Relaxed surfaces of HgZn2Si3As6 (Fdd2)

Miller indices refer to the conventional cell with roughly a = 8.1 Å, b = 24.2 Å, c = 11.0 Å. A slab's termination, or an adsorbate's site, needn't be the most stable one. Unless it was free, the lattice is the bulk crystal's, which may come from another functional.

A (010) slab (12 As, 2 Hg, 6 Si and 4 Zn atoms), relaxed in r2SCAN with the first 8 atoms held:
24
Lattice="6.8078 0 0 -2.038 6.4956 0 0 0 24.2948" pbc="T T F"
As 2.574 5.691 10.915
Zn 2.363 3.239 11.046
Si 0.014 0.005 11.138
As 0.046 2.385 11.18
As 3.511 2.592 13.12
Si 5.775 3.258 13.117
As -1.075 5.618 13.115
Hg 1.388 6.479 13.117
As -0.009 2.716 6.696
As 2.121 5.645 6.981
Hg 6.498 0.276 7.446
Si 1.935 3.394 7.591
Si 3.401 0.014 9.045
As 3.511 2.401 9
Zn -0.902 3.225 9.023
As -0.83 5.682 9.282
As 0.136 2.481 15.028
Si 2.391 3.255 15.122
Zn 0.124 0.019 15.278
As 2.569 5.613 15.344
Si 2.986 0.111 16.642
Zn 5.506 3.552 16.667
As 3.309 2.403 17.111
As -0.992 5.818 17.489

A (132) slab (72 As, 12 Hg, 36 Si and 24 Zn atoms), relaxed in r2SCAN with the first 48 atoms held:
144
Lattice="16.8176 0 0 5.7943 16.0843 0 0 0 24.3265" pbc="T T F"
As 7.472 1.958 11.025
As 13.121 5.977 11.023
As 11.105 0.535 11.074
Zn 13.481 1.175 11.1
Si 9.768 2.504 11.141
Si 6.086 3.866 11.134
As 16.789 4.446 11.138
Zn 2.326 5.162 11.12
Si 11.739 7.887 11.134
As 14.836 11.224 11.078
Si 9.904 14.587 11.129
As 20.521 15.133 11.144
As 3.805 3.183 11.215
Zn 15.503 6.559 11.175
As 9.427 7.313 11.151
Si 8.03 9.241 11.176
As 18.84 9.767 11.158
Zn 4.329 10.614 11.155
Hg 17.363 11.919 11.167
Si 13.677 13.282 11.164
As 7.679 13.79 11.16
Hg 6.198 15.94 11.167
As 5.762 8.616 11.327
As 11.383 12.749 11.262
As 2.925 6.624 13.002
As 8.575 10.643 12.999
Hg 7.022 0.5 13.143
Si 3.337 1.864 13.141
As 14.156 2.372 13.137
Si 16.381 3.169 13.105
As 10.18 3.715 13.12
Hg 12.675 4.521 13.143
As 6.559 5.201 13.051
Zn 8.935 5.841 13.076
Si 5.222 7.17 13.117
Si 18.357 8.532 13.111
As 12.243 9.113 13.115
Zn 14.597 9.829 13.096
As 4.88 11.979 13.127
Si 7.193 12.553 13.111
As 14.294 14.433 13.134
Zn 16.6 15.28 13.132
As 10.29 15.89 13.055
As 1.043 1.331 13.238
As 16.076 7.849 13.191
Zn 10.957 11.225 13.152
Si 20.301 13.907 13.152
As 18.034 13.282 13.304
As 11.129 12.752 6.643
As 5.532 8.787 6.737
As 6.953 1.731 6.823
As 12.644 5.511 6.946
As 8.958 7.116 6.902
As 11.092 0.148 6.954
As 3.61 3.29 7.014
As 14.792 10.966 7.004
As 16.809 4.343 7.113
As 7.523 13.983 7.112
As 18.714 9.743 7.179
As 20.74 15.152 7.258
Hg 9.473 2.098 7.478
Hg 15.003 6.348 7.535
Zn 11.294 7.415 7.624
Zn 17.044 11.536 7.646
Zn 13.417 12.887 7.586
Zn 13.278 0.858 7.69
Si 5.823 3.46 7.695
Si 7.679 8.801 7.681
Si 4.077 10.296 7.741
Si 9.781 14.23 7.676
Si 2.126 4.901 7.773
Si 6.084 15.621 7.948
Hg 5.214 7.365 9.045
Hg 10.901 11.437 8.982
As 17.806 13.377 9.024
Zn 6.965 0.538 9.05
As 0.899 1.418 9.061
Zn 3.291 1.908 9.148
Si 16.229 3.27 9.141
Si 12.555 4.618 9.102
Zn 8.955 5.964 9.115
As 12.212 9.145 9.148
Si 14.476 9.98 9.071
Zn 7.061 12.534 9.119
Si 16.464 15.339 9.059
As 13.953 2.656 9.17
As 6.578 5.101 9.177
As 2.686 6.629 9.155
Si 18.179 8.62 9.191
As 8.333 10.453 9.18
As 4.675 11.994 9.161
Si 20.077 13.916 9.156
As 14.17 14.6 9.206
As 10.375 15.887 9.212
As 10.295 3.907 9.289
As 15.907 8.074 9.268
As 18.811 9.883 15.048
As 15.194 11.26 15.008
As 11.387 0.554 15.09
Si 10.001 2.459 15.13
As 3.898 3.048 15.1
Zn 6.196 3.879 15.115
As 16.808 4.482 15.058
As 9.606 7.173 15.068
Si 11.897 7.847 15.104
As 5.614 8.448 15.063
Zn 4.345 10.63 15.15
As 11.508 12.603 15.096
Si 13.837 13.164 15.079
As 7.65 13.792 15.071
Zn 9.982 14.533 15.118
As 20.809 15.262 15.061
Si 13.706 1.178 15.172
As 13.33 5.996 15.236
Si 15.648 6.56 15.202
Si 17.48 11.902 15.198
Zn 6.346 15.959 15.213
As 7.689 1.96 15.277
Hg 2.487 5.353 15.299
Hg 8.112 9.329 15.259
Si 6.967 0.105 16.362
Si 8.95 5.482 16.445
Si 3.253 1.342 16.547
Si 10.874 10.936 16.539
Zn 16.379 2.631 16.645
Zn 12.754 4.076 16.598
Si 5.164 6.793 16.629
Si 7.134 12.089 16.597
Zn 16.563 14.805 16.563
Zn 18.398 8.061 16.68
Hg 14.747 9.38 16.763
Hg 20.209 13.286 16.782
As 14.147 14.454 17.025
As 10.337 3.735 17.095
As 12.073 9.062 17.128
As 14.076 2.158 17.236
As 6.772 5.18 17.215
As 10.613 15.83 17.196
As 16.178 7.328 17.338
As 17.713 12.819 17.326
As 1.205 0.948 17.388
As 5.144 11.412 17.392
As 8.786 10.721 17.514
As 3.194 6.466 17.66

A (011) slab (36 As, 6 Hg, 18 Si and 12 Zn atoms), relaxed in r2SCAN with the first 24 atoms held:
72
Lattice="8.0588 0 0 0 13.2765 0 0 0 27.8276" pbc="T T F"
Si 2.015 2.109 12.067
Hg 6.044 2.091 12.107
Hg 0 8.729 12.107
Si 4.029 8.747 12.067
As 7.992 6.136 12.492
As 4.095 6.411 12.528
As 6.111 12.774 12.492
As 1.95 13.049 12.528
Zn 2.035 5.725 13.713
Zn 4.009 12.364 13.713
Si 6.032 5.801 13.77
Si 0.012 12.439 13.77
As 2.08 3.3 14.129
As 3.964 9.939 14.129
As 5.977 3.508 14.313
As 0.067 10.146 14.313
Si 4.018 2.767 15.406
Zn 0.02 2.86 15.425
Si 2.027 9.405 15.406
Zn 6.024 9.498 15.425
As 4.167 0.435 15.761
As 7.921 0.431 15.759
As 1.877 7.073 15.761
As 6.182 7.069 15.759
As 2.196 1.455 7.149
As 3.848 8.093 7.149
As 5.944 1.893 7.429
As 0.1 8.531 7.429
Hg 1.43 3.873 7.478
Hg 4.614 10.511 7.478
Si 6.861 3.95 7.578
Si 7.242 10.588 7.578
Zn 0.148 1.28 8.555
Zn 5.897 7.919 8.555
Si 3.963 1.459 8.685
Si 2.082 8.097 8.685
As 6.099 5.509 9.201
As 8.004 12.147 9.201
As 1.962 5.779 9.263
As 4.082 12.417 9.263
Si 0.016 5.033 10.424
Zn 4.009 5.065 10.417
Zn 2.036 11.703 10.417
Si 6.028 11.671 10.424
As 0.147 2.667 10.743
As 5.898 9.306 10.743
As 3.897 2.645 10.769
As 2.147 9.283 10.769
Si 8.054 6.472 17.045
Si 6.049 13.11 17.045
Hg 4.033 6.543 17.165
Hg 2.011 13.182 17.165
As 4.068 3.892 17.448
As 1.976 10.53 17.448
As 0.109 4.143 17.588
As 5.935 10.781 17.588
Zn 6.094 3.531 18.824
Si 2.154 3.704 18.766
Zn 8.009 10.169 18.824
Si 3.89 10.342 18.766
As 6.269 1.011 19.14
As 7.834 7.649 19.14
As 2.182 1.435 19.437
As 3.862 8.073 19.437
Si 0.348 0.106 19.71
Si 5.696 6.744 19.71
Zn 4.156 0.076 19.996
Zn 1.888 6.714 19.996
As 5.263 4.789 20.827
As 0.781 11.427 20.827
As 2.751 4.663 20.87
As 3.293 11.301 20.87

A (131) slab (72 As, 12 Hg, 36 Si and 24 Zn atoms), relaxed in r2SCAN with the first 72 atoms held:
144
Lattice="13.6157 0 0 -0.3469 15.527 0 0 0 30.0012" pbc="T T F"
Zn 2.73 4.369 11.481
Zn 9.538 4.369 11.481
Hg 4.747 14.739 11.547
Hg 11.555 14.739 11.547
Zn 0.369 9.613 11.577
Zn 7.177 9.613 11.577
As 5.006 3.68 12.128
As 11.814 3.68 12.128
As 2.686 8.972 12.158
As 9.494 8.972 12.158
As 0.403 14.197 12.217
As 7.211 14.197 12.217
Zn 1.711 0.85 12.816
Zn 8.519 0.85 12.816
Hg 6.113 5.957 12.812
Hg 12.921 5.957 12.812
Zn 3.773 11.093 12.77
Zn 10.581 11.093 12.77
As 1.769 5.418 13.484
As 8.577 5.418 13.484
As 6.09 10.662 13.52
As 12.898 10.662 13.52
As 3.987 0.365 13.627
As 10.795 0.365 13.627
Si 2.718 7.511 14.037
Si 9.526 7.511 14.037
Si 5.117 2.379 14.097
Si 11.925 2.379 14.097
Si 0.36 12.718 14.056
Si 7.168 12.718 14.056
As 2.625 12.302 14.575
As 9.433 12.302 14.575
As 0.571 1.945 14.702
As 7.379 1.945 14.702
As 4.927 7.177 14.807
As 11.735 7.177 14.807
Si 1.726 3.935 15.32
Si 8.534 3.935 15.32
Si 6.122 9.136 15.347
Si 12.93 9.136 15.347
Si 3.751 14.243 15.316
Si 10.559 14.243 15.316
As 3.991 3.516 15.837
As 10.799 3.516 15.837
As 1.523 8.454 15.837
As 8.331 8.454 15.837
As 6.013 13.744 15.869
As 12.821 13.744 15.869
Zn 0.692 0.293 16.538
Zn 7.5 0.293 16.538
Zn 5.139 5.536 16.635
Zn 11.947 5.536 16.635
Hg 2.709 10.663 16.605
Hg 9.517 10.663 16.605
As 0.648 4.896 17.215
As 7.456 4.896 17.215
As 2.622 15.131 17.185
As 9.429 15.131 17.185
As 5.173 10.121 17.274
As 11.981 10.121 17.274
Zn 1.735 7.017 17.828
Zn 8.543 7.017 17.828
Hg 4.075 1.881 17.869
Hg 10.883 1.881 17.869
Zn 6.134 12.301 17.874
Zn 12.942 12.301 17.874
As 6.539 1.342 18.541
As 13.347 1.342 18.541
As 4.052 6.586 18.577
As 10.86 6.586 18.577
As 1.603 11.816 18.684
As 8.41 11.816 18.684
As 6.15 8.125 7.327
As 1.93 2.967 7.428
As 3.986 13.377 7.411
Hg 8.172 9.564 8.069
As 4.087 9.369 8.231
Zn 3.725 4.364 8.271
As 10.74 9.332 8.337
As 1.806 14.469 8.295
Zn 5.736 14.807 8.31
As 13.427 4.069 8.367
As 6.146 4.386 8.367
As 8.19 14.624 8.393
Si 2.63 1.281 9.031
Si 4.65 11.67 8.997
Si 6.938 6.555 9.062
As 11.821 0.782 9.298
As 9.286 5.947 9.435
Si 9.534 0.909 9.499
As 4.94 1.011 9.511
As 0.288 11.134 9.528
Si 11.603 11.175 9.487
Si 0.447 6.008 9.568
As 2.734 6.117 9.664
As 6.904 11.292 9.69
Si 6.114 2.9 10.195
Si 10.406 7.861 10.209
Si 12.949 2.651 10.299
Si 3.844 8.129 10.28
Si 1.385 13.134 10.3
Si 8.098 13.182 10.266
As 12.766 7.55 10.682
As 10.339 12.565 10.796
As 1.574 2.219 10.926
As 8.347 2.343 10.854
As 6.005 7.597 10.923
As 3.555 12.475 10.898
Si 7.489 3.431 19.111
Si 11.897 8.626 19.143
Si 0.593 3.456 19.158
Si 5.087 8.653 19.157
Si 9.566 13.792 19.151
Si 2.59 13.877 19.253
As 0.555 8.228 19.662
As 7.413 8.205 19.783
As 4.956 13.439 19.755
As 11.824 13.39 19.793
As 2.853 3.105 19.891
As 9.709 3.085 19.985
Si 4.103 5.078 20.437
Si 10.89 5.073 20.373
Si 8.555 10.204 20.424
Si 6.144 15.439 20.421
Si 12.8 15.482 20.427
Si 1.285 10.347 20.486
Zn 11.04 1.142 20.944
As 6.434 4.68 20.859
As 3.727 9.848 20.908
Zn 12.544 11.276 20.95
As 8.56 15.12 20.89
As 10.799 9.516 21.046
As 12.973 4.204 21.111
Zn 3.297 1.1 21.231
As 1.397 14.763 21.174
Hg 9.056 6.564 21.335
Zn 5.466 11.577 21.256
Hg 0.99 6.266 21.373
Zn 5.986 2.656 21.918
Zn 3.699 7.819 22.062
Hg 8.215 13.003 22.213
As 5.4 0.494 22.416
As 7.397 10.667 22.466
As 3.272 5.628 22.587
